Relaxed point defects in Sr3Ga2N4 (C2/c)

Each is one defect in a periodic cell, named by the atoms that it adds and removes. Nearby atoms may have rearranged, and its site needn't be the most stable one. Unless it was free, the lattice is the bulk crystal's, which may come from another functional.

One N vacancy (Ga16N31Sr24, charge +3), loosely relaxed in r2SCAN:
71
Lattice="0.2062 -8.7115 -5.7561 0.2062 8.7115 -5.7561 11.239 0 -0.0968" pbc="T T T"
N 2.221 -0.559 -10.964
Sr 11.45 0.912 -10.282
Ga 2.726 -1.327 -9.339
N 9.719 -0.646 -9.221
Ga 8.267 3.3 -9.192
Sr 10.188 -3.198 -9.131
Sr 4.728 1.181 -9.075
N 10.183 2.735 -8.841
N 4.512 -1.545 -8.715
N 1.726 -2.805 -8.582
N 7.302 1.574 -8.604
Sr 1.636 3.283 -8.412
Sr 7.314 -1.195 -8.331
N 7.784 -3.709 -8.199
Ga 9.206 1.025 -8.245
N 7.766 4.959 -8.208
Ga 3.624 -3.384 -8.118
Sr 11.403 -0.962 -7.299
Sr 5.926 -5.214 -7.208
Sr 5.895 3.457 -7.225
N 9.593 0.623 -6.351
Ga 8.165 -3.307 -6.305
N 3.99 5.042 -6.274
Ga 8.14 5.385 -6.323
Ga 2.536 -7.648 -6.24
Sr 10.101 -5.493 -6.242
N 3.986 -3.716 -6.242
Sr 10.046 3.159 -6.217
Sr 4.545 7.528 -6.213
Sr 4.531 -1.201 -6.063
N 10.075 -2.72 -5.982
N 10.044 5.945 -5.995
N 4.438 -7.123 -5.91
Ga 2.58 1.13 -5.798
N 4.419 1.612 -5.843
N 7.212 -1.599 -5.682
N 1.606 2.79 -5.663
N 7.209 7.124 -5.72
N 1.604 -5.946 -5.617
Sr 1.457 5.482 -5.614
Sr 7.207 -7.519 -5.541
Sr 1.566 -3.161 -5.44
Ga 9.089 -1.027 -5.354
Sr 7.167 1.197 -5.447
Ga 9.099 7.659 -5.371
Ga 3.512 -5.389 -5.295
N 7.714 -4.984 -5.329
N 2.016 -0.603 -5.312
Ga 3.547 3.426 -5.273
N 7.65 3.727 -5.318
Sr 5.808 -3.5 -4.359
Sr 11.264 0.892 -4.408
Sr 5.821 5.285 -4.347
N 9.476 -0.629 -3.453
N 3.872 -5.044 -3.377
Ga 8.035 3.326 -3.418
N 3.906 3.724 -3.379
Sr 9.946 -3.159 -3.318
Ga 2.434 -1.031 -3.346
N 4.318 -1.604 -3.071
Sr 4.45 1.225 -3.096
N 9.938 2.756 -3.102
N 1.502 -2.791 -2.769
N 7.104 1.596 -2.789
Sr 7.074 -1.215 -2.639
Sr 1.423 3.138 -2.585
Ga 8.987 1.043 -2.471
Ga 3.432 -3.331 -2.439
N 1.943 0.618 -2.386
Sr 11.235 -0.879 -1.571
N 9.405 0.636 -0.581

One N vacancy (Ga16N31Sr24, charge -3, atomic moments summing to 1 μB), relaxed in r2SCAN:
71
Lattice="0.2062 -8.7115 -5.7561 0.2062 8.7115 -5.7561 11.239 0 -0.0968" pbc="T T T"
N 2.315 -0.635 -11.069
Sr 11.563 0.791 -10.077
Sr 4.399 1.505 -9.49
Ga 2.716 -0.967 -9.188
N 9.704 -0.675 -9.173
Ga 8.212 3.337 -9.154
Sr 10.175 -3.191 -8.985
N 4.614 -1.504 -8.976
N 10.098 2.74 -8.768
N 1.75 -2.709 -8.617
N 7.301 1.567 -8.582
Sr 7.238 -1.149 -8.494
N 7.743 -3.768 -8.172
Ga 3.652 -3.216 -8.214
Ga 9.216 1.02 -8.202
Sr 1.703 3.23 -8.192
N 7.783 4.997 -8.176
N 2.192 0.657 -8.129
Sr 5.81 3.396 -7.248
Sr 0.368 -1.047 -7.115
Sr 5.592 -5.244 -7.041
Ga 2.778 -7.73 -6.403
N 4.277 -3.306 -6.426
Sr 4.653 -0.942 -6.416
Ga 8.014 -3.281 -6.287
N 9.649 0.638 -6.32
Ga 8.17 5.347 -6.282
N 4.751 -7.559 -6.23
Sr 9.902 -5.481 -6.23
Ga 2.567 1.048 -6.215
Sr 10.122 3.17 -6.144
N 3.996 4.978 -6.146
N 9.937 -2.74 -5.998
Sr 4.604 7.427 -5.958
N 10.088 5.907 -5.892
N 4.442 1.643 -5.804
N 7.202 -1.491 -5.74
Sr 7.178 -7.551 -5.566
Ga 1.57 -5.847 -5.572
N 1.598 2.768 -5.571
N 7.272 7.048 -5.643
Sr 7.2 1.196 -5.49
Sr 1.557 5.603 -5.462
Ga 9.114 -1.03 -5.384
N 7.552 -4.962 -5.28
N 2.101 -0.626 -5.28
N 7.682 3.684 -5.309
Ga 9.148 7.635 -5.341
Sr 2.198 -3.154 -5.238
Ga 3.512 3.324 -5.216
Sr 5.611 -3.41 -4.368
Sr 0.171 0.843 -4.341
Sr 5.811 5.148 -4.296
N 9.544 -0.683 -3.462
Sr 10.126 -3.202 -3.405
Ga 8.014 3.279 -3.381
N 3.876 -4.846 -3.255
Ga 2.493 -0.983 -3.346
N 3.903 3.731 -3.335
Sr 4.517 1.112 -3.141
N 9.941 2.736 -3.102
N 4.355 -1.576 -2.942
N 7.168 1.533 -2.85
Sr 1.47 3.184 -2.76
N 1.531 -2.674 -2.629
Sr 7.092 -1.242 -2.578
N 1.971 0.663 -2.504
Ga 9.047 0.985 -2.497
Ga 3.431 -3.271 -2.269
Sr 0.129 -0.795 -1.418
N 9.38 0.59 -0.577

One N vacancy (Ga16N31Sr24, charge +1), loosely relaxed in r2SCAN:
71
Lattice="0.2062 -8.7115 -5.7561 0.2062 8.7115 -5.7561 11.239 0 -0.0968" pbc="T T T"
N 2.247 -0.612 -10.99
Sr 11.523 0.892 -10.214
N 9.713 -0.647 -9.206
Ga 8.252 3.313 -9.187
Sr 10.203 -3.191 -9.091
Ga 2.644 -1.062 -9.118
Sr 4.676 1.193 -9.022
N 4.542 -1.584 -8.778
N 10.162 2.75 -8.839
N 7.308 1.58 -8.588
N 1.707 -2.769 -8.511
Sr 7.284 -1.207 -8.363
Sr 1.641 3.263 -8.382
N 7.771 -3.721 -8.207
Ga 3.609 -3.337 -8.184
Ga 9.209 1.025 -8.232
N 7.769 4.981 -8.208
Sr 11.431 -0.942 -7.272
Sr 5.882 -5.251 -7.247
Sr 5.882 3.475 -7.233
N 3.988 -3.728 -6.281
Ga 8.152 -3.321 -6.308
N 9.598 0.635 -6.334
N 3.992 5.011 -6.275
Ga 8.153 5.383 -6.31
Ga 2.53 -7.673 -6.232
Sr 10.099 -5.515 -6.198
Ga 2.533 1.041 -6.245
Sr 10.106 3.167 -6.194
Sr 4.496 -1.193 -6.116
Sr 4.506 7.534 -6.127
N 10.054 -2.751 -5.961
N 10.052 5.946 -5.964
N 4.435 -7.122 -5.894
N 4.424 1.588 -5.912
N 7.218 -1.595 -5.698
N 1.594 2.781 -5.714
N 7.222 7.121 -5.712
N 1.6 -5.951 -5.606
Sr 7.189 -7.522 -5.516
Sr 7.168 1.195 -5.474
Sr 1.567 -3.16 -5.443
Sr 1.549 5.553 -5.443
Ga 9.116 7.669 -5.359
Ga 3.508 -5.39 -5.294
N 7.676 -4.994 -5.332
Ga 9.105 -1.026 -5.346
N 2.029 -0.633 -5.286
Ga 3.497 3.333 -5.325
N 7.668 3.717 -5.324
Sr 5.786 -3.471 -4.369
Sr 11.384 0.904 -4.418
Sr 5.784 5.246 -4.367
N 9.505 -0.632 -3.452
N 3.888 -5.008 -3.39
Ga 2.424 -1.036 -3.367
Ga 8.049 3.317 -3.421
N 3.869 3.712 -3.418
Sr 9.972 -3.152 -3.305
Sr 4.377 1.19 -3.235
N 9.953 2.765 -3.076
N 4.324 -1.589 -3.04
N 1.501 -2.793 -2.763
N 7.12 1.583 -2.81
Sr 7.065 -1.196 -2.622
Ga 9.023 1.033 -2.474
Sr 1.445 3.149 -2.529
Ga 3.422 -3.316 -2.422
N 1.938 0.635 -2.384
Sr 11.269 -0.896 -1.546
N 9.415 0.639 -0.567

One N vacancy (Ga16N31Sr24, charge -1), relaxed in r2SCAN:
71
Lattice="0.2062 -8.7115 -5.7561 0.2062 8.7115 -5.7561 11.239 0 -0.0968" pbc="T T T"
Sr 0.377 0.832 -10.06
Ga 2.596 -1.039 -9.152
N 9.717 -0.648 -9.204
Ga 8.244 3.321 -9.178
Sr 10.252 -3.174 -9.008
Sr 4.558 1.17 -8.977
N 4.583 -1.631 -8.827
N 10.151 2.76 -8.835
N 7.305 1.577 -8.59
N 1.705 -2.905 -8.54
Sr 7.261 -1.213 -8.367
Sr 1.603 3.309 -8.42
N 7.782 -3.731 -8.206
Ga 3.625 -3.341 -8.198
Ga 9.214 1.022 -8.23
N 7.758 4.99 -8.209
Sr 5.879 -5.266 -7.237
Sr 0.34 -0.821 -7.222
Sr 5.856 3.458 -7.239
Ga 2.534 -7.695 -6.272
N 3.989 -3.715 -6.269
Ga 8.165 -3.339 -6.311
N 9.582 0.639 -6.332
Ga 2.373 1.211 -6.325
N 4.005 5.004 -6.277
Ga 8.167 5.367 -6.306
Sr 10.127 -5.573 -6.15
Sr 4.382 -1.116 -6.173
Sr 10.161 3.155 -6.144
Sr 4.481 7.516 -6.075
N 10.065 -2.76 -5.976
N 10.055 5.94 -5.958
N 4.433 -7.123 -5.88
N 4.387 1.627 -5.909
N 7.224 -1.605 -5.719
N 7.239 7.116 -5.719
N 1.602 -5.982 -5.564
Sr 7.179 -7.539 -5.481
Sr 1.539 -3.157 -5.51
Sr 7.174 1.185 -5.48
Ga 9.124 -1.033 -5.38
N 1.547 2.991 -5.354
Sr 1.522 5.556 -5.445
Ga 9.133 7.657 -5.353
N 2.064 8.016 -5.399
Ga 3.504 -5.388 -5.294
N 7.678 -5 -5.325
N 2.034 -0.642 -5.271
Ga 3.486 3.368 -5.258
N 7.687 3.697 -5.33
Sr 5.761 -3.432 -4.397
Sr 5.793 5.228 -4.372
Sr 0.162 0.876 -4.331
N 9.495 -0.649 -3.463
N 3.884 -5.002 -3.39
Ga 2.428 -1.047 -3.387
Ga 8.063 3.315 -3.417
N 3.985 3.704 -3.371
Sr 9.97 -3.152 -3.314
Sr 4.358 1.179 -3.286
N 4.332 -1.592 -3.015
N 9.943 2.744 -3.047
N 1.493 -2.796 -2.797
N 7.122 1.568 -2.811
Sr 1.462 3.17 -2.651
Sr 7.052 -1.192 -2.606
Ga 9.027 1.016 -2.471
Ga 3.413 -3.314 -2.414
N 1.94 0.647 -2.424
Sr 0.069 -0.901 -1.463
N 9.432 0.623 -0.559

One N vacancy (Ga16N31Sr24, charge +2, atomic moments summing to 0.4 μB), loosely relaxed in r2SCAN:
71
Lattice="0.2062 -8.7115 -5.7561 0.2062 8.7115 -5.7561 11.239 0 -0.0968" pbc="T T T"
N 2.236 -0.6 -10.997
Sr 11.493 0.9 -10.243
Ga 2.679 -1.202 -9.24
N 9.718 -0.646 -9.214
Ga 8.257 3.306 -9.191
Sr 10.193 -3.188 -9.103
Sr 4.686 1.184 -9.043
N 10.169 2.744 -8.839
N 4.526 -1.567 -8.745
N 1.717 -2.791 -8.552
N 7.303 1.575 -8.595
Sr 7.304 -1.2 -8.352
Sr 1.641 3.248 -8.395
N 7.775 -3.716 -8.204
Ga 9.207 1.025 -8.24
N 7.767 4.97 -8.208
Ga 3.619 -3.36 -8.15
Sr 11.429 -0.933 -7.289
Sr 5.906 -5.233 -7.226
Sr 5.892 3.465 -7.233
N 3.985 -3.722 -6.261
Ga 8.161 -3.315 -6.309
N 9.597 0.632 -6.343
N 3.994 5.026 -6.278
Ga 8.147 5.384 -6.317
Ga 2.534 -7.665 -6.241
Sr 10.098 -5.508 -6.212
Sr 10.074 3.163 -6.206
Sr 4.523 7.529 -6.169
Sr 4.514 -1.2 -6.085
N 10.067 -2.735 -5.976
Ga 2.552 1.101 -5.99
N 10.048 5.945 -5.978
N 4.436 -7.126 -5.902
N 4.421 1.602 -5.873
N 7.216 -1.596 -5.696
N 1.605 2.8 -5.673
N 7.215 7.124 -5.72
N 1.601 -5.953 -5.616
Sr 7.197 -7.52 -5.524
Sr 7.171 1.196 -5.461
Sr 1.5 5.522 -5.537
Sr 1.562 -3.16 -5.442
Ga 9.1 -1.027 -5.355
Ga 9.107 7.665 -5.364
Ga 3.508 -5.393 -5.297
N 7.693 -4.988 -5.331
N 2.023 -0.614 -5.293
Ga 3.532 3.388 -5.291
N 7.657 3.721 -5.322
Sr 5.8 -3.484 -4.365
Sr 11.315 0.9 -4.406
Sr 5.808 5.273 -4.359
N 9.49 -0.629 -3.456
N 3.88 -5.024 -3.387
Ga 2.427 -1.034 -3.352
Ga 8.041 3.322 -3.42
N 3.895 3.722 -3.395
Sr 9.959 -3.157 -3.317
Sr 4.412 1.21 -3.162
N 4.321 -1.594 -3.055
N 9.944 2.76 -3.085
N 1.502 -2.795 -2.768
N 7.109 1.589 -2.8
Sr 7.074 -1.209 -2.638
Sr 1.438 3.14 -2.561
Ga 9 1.037 -2.469
Ga 3.427 -3.324 -2.434
N 1.939 0.626 -2.388
Sr 11.248 -0.889 -1.56
N 9.41 0.637 -0.573

One N vacancy (Ga16N31Sr24, charge -2, atomic moments summing to 0.5 μB), loosely relaxed in r2SCAN:
71
Lattice="0.2062 -8.7115 -5.7561 0.2062 8.7115 -5.7561 11.239 0 -0.0968" pbc="T T T"
N 2.344 -0.663 -11.052
Sr 0.435 0.895 -10.086
Sr 4.536 1.273 -9.359
Ga 2.681 -0.992 -9.155
N 9.759 -0.62 -9.201
Ga 8.206 3.348 -9.176
Sr 10.199 -3.188 -8.979
N 4.6 -1.524 -8.926
N 10.108 2.786 -8.787
N 1.707 -2.709 -8.563
N 7.302 1.582 -8.61
Sr 7.271 -1.146 -8.482
N 7.717 -3.733 -8.186
Ga 3.635 -3.219 -8.216
Ga 9.226 1.064 -8.24
N 7.731 4.995 -8.193
N 2.174 0.648 -8.112
Sr 1.565 3.189 -8.081
Sr 5.79 3.412 -7.296
Sr 0.268 -0.852 -7.209
Sr 5.591 -5.258 -7.051
N 4.068 -3.394 -6.386
Ga 2.888 -7.731 -6.297
Ga 8.048 -3.29 -6.295
Sr 4.615 -1.029 -6.301
N 9.619 0.66 -6.327
N 3.943 4.895 -6.314
Ga 8.157 5.369 -6.296
N 4.858 -7.655 -6.249
Ga 2.575 1.051 -6.206
Sr 10.022 -5.459 -6.12
Sr 10.078 3.178 -6.094
Sr 4.607 7.349 -6.068
N 9.995 -2.733 -6
N 10.095 5.902 -5.925
N 4.461 1.624 -5.84
N 7.205 -1.529 -5.72
N 7.313 7.076 -5.665
Sr 7.231 -7.57 -5.608
Sr 1.754 -2.947 -5.495
Sr 7.18 1.204 -5.494
N 1.589 2.758 -5.526
Ga 9.125 -1.022 -5.372
Sr 1.552 5.568 -5.397
N 7.603 -4.964 -5.311
N 7.659 3.694 -5.317
Ga 9.205 7.653 -5.349
N 2.079 -0.551 -5.243
Ga 3.503 3.302 -5.243
Ga 2.26 -5.679 -5.103
Sr 5.532 -3.498 -4.42
Sr 0.185 0.899 -4.296
Sr 5.806 5.158 -4.312
N 3.631 -5.019 -3.498
N 9.536 -0.656 -3.456
Ga 8.013 3.299 -3.362
N 3.907 3.743 -3.372
Sr 10.073 -3.178 -3.338
Ga 2.473 -0.982 -3.347
Sr 4.516 1.102 -3.151
N 4.318 -1.659 -3.027
N 9.955 2.786 -3.046
N 7.177 1.55 -2.843
N 1.463 -2.665 -2.718
Sr 7.072 -1.24 -2.647
Sr 1.537 3.173 -2.59
Ga 9.063 1.016 -2.474
Ga 3.293 -3.351 -2.444
N 1.991 0.683 -2.405
Sr 0.155 -0.847 -1.422
N 9.496 0.637 -0.574

One N vacancy (Ga16N31Sr24, charge -4, atomic moments summing to 0.5 μB), relaxed in r2SCAN:
71
Lattice="0.2062 -8.7115 -5.7561 0.2062 8.7115 -5.7561 11.239 0 -0.0968" pbc="T T T"
N 2.313 -0.642 -11.077
Sr 0.357 0.791 -9.984
Sr 4.305 1.559 -9.539
Ga 2.719 -0.98 -9.202
N 9.7 -0.683 -9.164
Ga 8.22 3.341 -9.142
Sr 10.181 -3.196 -8.974
N 4.619 -1.509 -8.994
N 1.766 -2.71 -8.657
N 10.092 2.747 -8.734
N 7.316 1.567 -8.568
Sr 7.232 -1.139 -8.496
N 7.748 -3.773 -8.175
Ga 3.65 -3.23 -8.215
Ga 9.236 1.015 -8.192
Sr 1.704 3.218 -8.212
N 7.784 5.008 -8.172
N 2.198 0.626 -8.108
Sr 5.809 3.382 -7.257
Sr 0.406 -1.106 -7.092
Sr 5.599 -5.246 -7.044
Sr 4.639 -0.926 -6.46
Ga 2.746 -7.677 -6.401
N 4.334 -3.29 -6.442
Sr 9.914 -5.483 -6.256
Ga 8.01 -3.282 -6.29
N 9.659 0.631 -6.313
Ga 8.168 5.343 -6.277
N 4.744 -7.541 -6.235
Ga 2.561 1.038 -6.208
Sr 10.123 3.161 -6.127
N 4.006 4.979 -6.131
N 9.91 -2.733 -5.995
N 10.081 5.901 -5.876
Sr 4.579 7.455 -5.946
N 7.194 -1.478 -5.758
N 4.439 1.643 -5.802
Ga 1.492 -5.823 -5.599
N 1.6 2.757 -5.577
N 7.267 7.043 -5.629
Sr 7.166 -7.539 -5.531
Sr 7.194 1.189 -5.492
Sr 1.551 5.596 -5.492
Ga 9.106 -1.028 -5.385
N 7.543 -4.958 -5.269
N 2.11 -0.656 -5.275
N 7.667 3.683 -5.317
Ga 9.145 7.635 -5.331
Sr 2.303 -3.242 -5.187
Ga 3.512 3.321 -5.212
Sr 5.645 -3.368 -4.359
Sr 0.176 0.827 -4.341
Sr 5.804 5.158 -4.3
N 9.539 -0.69 -3.461
Sr 10.151 -3.21 -3.426
Ga 8.003 3.276 -3.393
N 3.916 -4.798 -3.257
Ga 2.492 -0.996 -3.342
N 3.914 3.724 -3.335
Sr 4.503 1.109 -3.137
N 9.919 2.717 -3.147
N 4.363 -1.56 -2.913
N 7.155 1.53 -2.862
Sr 1.45 3.19 -2.786
N 1.538 -2.674 -2.593
Sr 7.092 -1.225 -2.53
N 1.973 0.658 -2.518
Ga 9.038 0.984 -2.509
Ga 3.452 -3.261 -2.244
Sr 0.132 -0.763 -1.412
N 9.345 0.583 -0.583

One Sr vacancy (Ga16N32Sr23, charge -2), loosely relaxed in r2SCAN:
71
Lattice="0.2062 -8.7115 -5.7561 0.2062 8.7115 -5.7561 11.239 0 -0.0968" pbc="T T T"
N 2.35 -0.674 -11.062
Ga 2.655 -1.024 -9.193
N 9.615 -0.67 -9.19
Ga 8.232 3.365 -9.164
Sr 10.233 -3.172 -8.957
Sr 4.64 1.181 -9.029
N 4.575 -1.617 -8.804
N 10.121 2.839 -8.828
Sr 1.528 2.818 -8.696
N 7.321 1.614 -8.574
N 1.712 -2.756 -8.54
Sr 7.281 -1.204 -8.322
Ga 9.264 1.054 -8.323
N 7.769 -3.722 -8.208
Ga 3.607 -3.316 -8.202
N 7.745 5.026 -8.201
N 2.335 0.582 -8.109
Sr 0.292 -0.729 -7.411
Sr 5.894 -5.231 -7.249
Sr 5.859 3.48 -7.241
N 9.635 0.658 -6.372
N 4.009 -3.682 -6.288
Ga 8.233 -3.395 -6.299
N 3.984 4.992 -6.282
Ga 8.151 5.395 -6.29
Ga 2.494 -7.661 -6.174
Sr 4.437 -1.162 -6.176
Ga 2.565 1.066 -6.235
Sr 10.135 3.17 -6.194
Sr 4.48 7.511 -6.183
N 10.096 -2.76 -5.975
N 4.434 -7.094 -5.915
N 4.469 1.61 -5.855
N 10.045 5.959 -5.95
Sr 10.237 -5.892 -5.796
N 1.637 -5.878 -5.671
N 7.255 -1.608 -5.71
N 1.601 2.767 -5.68
N 7.181 7.092 -5.696
Sr 7.113 -7.537 -5.462
Sr 1.491 -3.104 -5.503
Sr 7.189 1.186 -5.495
Sr 1.518 5.535 -5.527
Ga 9.161 -1.037 -5.399
Ga 3.521 -5.343 -5.326
N 7.669 -5.014 -5.323
N 2.04 -0.615 -5.266
Ga 3.494 3.338 -5.299
N 7.678 3.714 -5.341
Ga 9.1 7.69 -5.302
Sr 5.778 -3.407 -4.369
Sr 5.777 5.255 -4.369
Sr 0.157 0.872 -4.325
N 9.511 -0.612 -3.476
N 3.883 -5.01 -3.414
Ga 8.052 3.335 -3.431
N 3.875 3.717 -3.394
Ga 2.389 -1.038 -3.344
Sr 10.052 -3.097 -3.224
Sr 4.353 1.19 -3.234
N 9.948 2.766 -3.066
N 4.296 -1.606 -3.036
N 7.077 1.605 -2.874
N 1.453 -2.764 -2.761
Sr 7.116 -1.167 -2.569
Sr 1.416 3.166 -2.55
Ga 8.984 1.066 -2.5
Ga 3.318 -3.392 -2.437
N 1.91 0.655 -2.368
Sr 11.256 -0.73 -1.328
N 9.217 0.585 -0.627

One Ga vacancy (Ga15N32Sr24, charge -3), relaxed in r2SCAN:
71
Lattice="0.2062 -8.7115 -5.7561 0.2062 8.7115 -5.7561 11.239 0 -0.0968" pbc="T T T"
Sr 0.429 0.936 -10.075
Ga 2.637 -1.069 -9.285
N 9.713 -0.646 -9.221
Ga 8.222 3.339 -9.184
Sr 4.599 1.187 -9.142
Sr 10.231 -3.133 -9.05
N 4.553 -1.62 -8.909
N 10.152 2.762 -8.819
N 1.713 -2.769 -8.609
N 7.331 1.572 -8.609
Sr 7.195 -1.216 -8.31
N 2.218 0.514 -8.284
N 7.764 -3.706 -8.188
Ga 3.608 -3.301 -8.166
Ga 9.246 1.016 -8.235
N 7.768 5.008 -8.219
Sr 1.812 2.884 -7.909
Sr 5.849 3.452 -7.255
Sr 5.868 -5.231 -7.221
Sr 0.411 -0.897 -7.18
Sr 3.811 -0.546 -6.391
N 9.68 0.634 -6.35
Ga 2.551 -7.685 -6.336
N 3.947 -3.716 -6.288
Ga 8.165 -3.324 -6.262
N 3.989 4.932 -6.276
Ga 8.145 5.391 -6.311
Sr 10.113 -5.545 -6.189
Sr 10.121 3.167 -6.074
Sr 4.512 7.477 -6.127
N 10.036 5.977 -5.983
N 4.457 -7.127 -5.943
N 10.071 -2.823 -5.928
N 1.606 -5.997 -5.74
N 7.311 -1.58 -5.684
N 4.663 1.741 -5.74
N 7.223 7.139 -5.736
Sr 7.205 -7.527 -5.519
Sr 7.152 1.161 -5.485
Sr 1.54 5.553 -5.547
Ga 9.212 -1.026 -5.362
N 1.445 3.056 -5.399
Ga 9.135 7.688 -5.365
N 2.063 8.066 -5.407
Ga 3.478 -5.393 -5.344
N 7.64 -4.995 -5.324
N 7.703 3.734 -5.32
Sr 1.496 -3.311 -5.25
Ga 3.428 3.209 -5.248
N 1.824 -0.941 -5.134
Sr 5.615 -3.234 -4.506
Sr 0.395 0.894 -4.451
Sr 5.721 5.149 -4.392
N 9.551 -0.63 -3.465
N 3.865 -5.012 -3.436
Ga 8.051 3.341 -3.411
Ga 2.416 -1.12 -3.336
N 3.908 3.708 -3.341
Sr 10.055 -3.232 -3.22
Sr 4.419 1.179 -3.217
N 9.942 2.798 -3.063
N 4.315 -1.618 -2.938
N 7.149 1.587 -2.815
Sr 1.439 3.235 -2.666
N 1.467 -2.854 -2.612
Sr 7.123 -1.202 -2.632
N 1.964 0.631 -2.452
Ga 9.076 1.045 -2.526
Ga 3.364 -3.39 -2.388
Sr 0.056 -0.853 -1.485
N 9.418 0.65 -0.59

One Ga vacancy (Ga15N32Sr24, charge -2, atomic moments summing to 0.7 μB), loosely relaxed in r2SCAN:
71
Lattice="0.2062 -8.7115 -5.7561 0.2062 8.7115 -5.7561 11.239 0 -0.0968" pbc="T T T"
N 2.269 -0.592 -11.08
Sr 0.362 0.959 -10.085
Ga 2.656 -1.132 -9.239
N 9.712 -0.644 -9.222
Ga 8.223 3.34 -9.184
Sr 10.221 -3.147 -9.079
Sr 4.631 1.185 -9.128
N 4.554 -1.632 -8.866
N 10.152 2.76 -8.818
N 1.72 -2.789 -8.595
N 7.327 1.577 -8.601
Sr 7.212 -1.218 -8.313
N 2.208 0.5 -8.318
N 7.771 -3.708 -8.188
Ga 3.619 -3.341 -8.15
Ga 9.237 1.018 -8.232
N 7.771 5.009 -8.22
Sr 1.801 2.928 -7.938
Sr 5.884 -5.236 -7.222
Sr 0.365 -0.922 -7.183
Sr 5.855 3.463 -7.249
Ga 2.558 -7.663 -6.327
N 3.961 -3.717 -6.272
Ga 8.166 -3.318 -6.265
Sr 3.888 -0.645 -6.337
N 9.677 0.634 -6.35
N 3.984 4.944 -6.274
Ga 8.141 5.397 -6.315
Sr 10.099 -5.526 -6.211
Sr 10.107 3.177 -6.094
Sr 4.534 7.487 -6.135
N 10.034 5.989 -5.99
N 4.458 -7.128 -5.936
N 10.073 -2.806 -5.937
N 4.636 1.721 -5.776
N 1.608 -5.988 -5.732
N 7.303 -1.576 -5.681
N 7.213 7.141 -5.74
Sr 1.539 5.554 -5.561
Sr 7.207 -7.522 -5.513
Sr 7.153 1.169 -5.486
Ga 9.201 -1.02 -5.357
N 1.445 3.073 -5.424
Ga 9.122 7.689 -5.365
Ga 3.49 -5.393 -5.333
N 7.647 -4.988 -5.323
Sr 1.503 -3.314 -5.268
Ga 3.436 3.209 -5.26
N 7.697 3.74 -5.32
N 1.817 -0.933 -5.152
Sr 5.643 -3.261 -4.485
Sr 0.368 0.908 -4.451
Sr 5.729 5.156 -4.386
N 9.564 -0.624 -3.463
N 3.863 -5.019 -3.425
Ga 8.05 3.337 -3.416
Ga 2.415 -1.116 -3.338
N 3.911 3.693 -3.347
Sr 10.048 -3.228 -3.241
Sr 4.427 1.181 -3.235
N 9.943 2.793 -3.07
N 4.312 -1.614 -2.95
N 7.148 1.586 -2.815
Sr 1.429 3.23 -2.67
N 1.474 -2.84 -2.62
Sr 7.129 -1.197 -2.649
Ga 9.071 1.048 -2.526
Ga 3.375 -3.385 -2.394
N 1.965 0.615 -2.435
Sr 11.269 -0.85 -1.582
N 9.415 0.655 -0.587

One interstitial N atom (Ga16N33Sr24, charge +1, atomic moments summing to 1.4 μB), loosely relaxed in r2SCAN:
73
Lattice="0.2062 -8.7115 -5.7561 0.2062 8.7115 -5.7561 11.239 0 -0.0968" pbc="T T T"
Ga 9.24 -0.851 -10.971
N 2.319 -0.609 -11.011
Sr 0.405 0.887 -10.047
Ga 8.236 3.327 -9.181
Ga 2.661 -1.003 -9.094
N 9.688 -0.591 -9.137
Sr 4.575 1.184 -9.047
Sr 10.23 -3.137 -8.772
N 4.563 -1.568 -8.769
N 10.138 2.78 -8.827
N 7.304 1.6 -8.608
N 1.728 -2.718 -8.471
Sr 7.248 -1.146 -8.304
Sr 1.643 3.221 -8.293
N 7.689 4.997 -8.259
N 7.763 -3.686 -8.197
Ga 3.617 -3.289 -8.157
Ga 9.202 1.069 -8.22
N 2.174 0.682 -8.141
Sr 5.867 -5.189 -7.268
Sr 5.82 3.406 -7.284
Sr 0.294 -0.797 -7.163
N 10.135 5.612 -6.545
Ga 7.979 5.325 -6.407
N 3.997 -3.697 -6.27
Ga 8.147 -3.304 -6.288
N 9.594 0.667 -6.313
N 4.045 5.007 -6.282
Ga 2.564 -7.659 -6.245
Ga 2.558 1.066 -6.236
Sr 10.114 -5.572 -6.123
Sr 4.49 -1.152 -6.096
Sr 10.141 3.087 -6.122
Sr 4.52 7.541 -6.146
N 10.057 -2.722 -6.011
N 4.46 -7.086 -5.928
N 4.457 1.604 -5.876
N 7.337 7.074 -5.75
N 7.23 -1.57 -5.676
N 1.611 -5.939 -5.645
N 1.63 2.787 -5.632
Sr 7.098 -7.416 -5.532
Sr 7.165 1.223 -5.459
N 10.415 6.286 -5.48
Sr 1.581 -3.133 -5.449
Ga 9.127 -0.997 -5.36
Sr 1.697 5.554 -5.355
Ga 3.502 -5.365 -5.302
N 7.679 -4.968 -5.328
N 2.062 -0.604 -5.268
Ga 3.538 3.331 -5.293
N 7.709 3.749 -5.339
Sr 5.754 -3.448 -4.376
Sr 0.193 0.9 -4.275
Sr 5.783 5.278 -4.341
N 3.879 -4.983 -3.402
Sr 10.006 -3.192 -3.406
Ga 2.464 -1.012 -3.377
N 9.532 -0.629 -3.445
Ga 8.075 3.362 -3.41
N 3.891 3.761 -3.402
Sr 4.389 1.212 -3.221
N 4.356 -1.564 -3.026
N 9.961 2.789 -3.046
N 1.527 -2.73 -2.78
N 7.135 1.625 -2.819
Sr 7.094 -1.167 -2.679
Ga 9.025 1.045 -2.467
Sr 1.472 3.19 -2.546
Ga 3.418 -3.304 -2.428
N 1.965 0.658 -2.387
Sr 0.112 -0.859 -1.449
N 9.399 0.648 -0.55
